Relaxed crystal structures

Li2PbMgO4 (I-4m2), relaxed in r2SCAN:
{"group": "I-4m2", "cell": {"a": 4.341, "c": 8.835}, "sites": [["Li", "2a", 0, 0, 0], ["Li", "2c", 0, 0.5, 0.25], ["Pb", "2b", 0, 0, 0.5], ["Mg", "2d", 0, 0.5, 0.75], ["O", "4e", 0, 0, 0.2605], ["O", "4f", 0, 0.5, 0.5153]]}

Li2MgSiO4 (P2/m), relaxed in r2SCAN:
{"group": "P2/m", "cell": {"a": 4.944, "b": 2.8, "c": 4.978, "beta": 109.41}, "sites": [["Si", "1a", 0, 0, 0], ["Mg", "1e", 0.5, 0.5, 0], ["Li", "1f", 0, 0.5, 0.5], ["Li", "1g", 0.5, 0, 0.5], ["O", "2m", 0.7796, 0, 0.2105], ["O", "2n", 0.2183, 0.5, 0.2182]]}

Li2BeSiO4 (I-4), relaxed in r2SCANh:
{"group": "I-4", "cell": {"a": 4.302, "c": 7.52}, "sites": [["Li", "2a", 0, 0, 0], ["Li", "2c", 0, 0.5, 0.25], ["Si", "2b", 0, 0, 0.5], ["Be", "2d", 0, 0.5, 0.75], ["O", "8g", 0.3139, 0.2519, 0.1246]]}
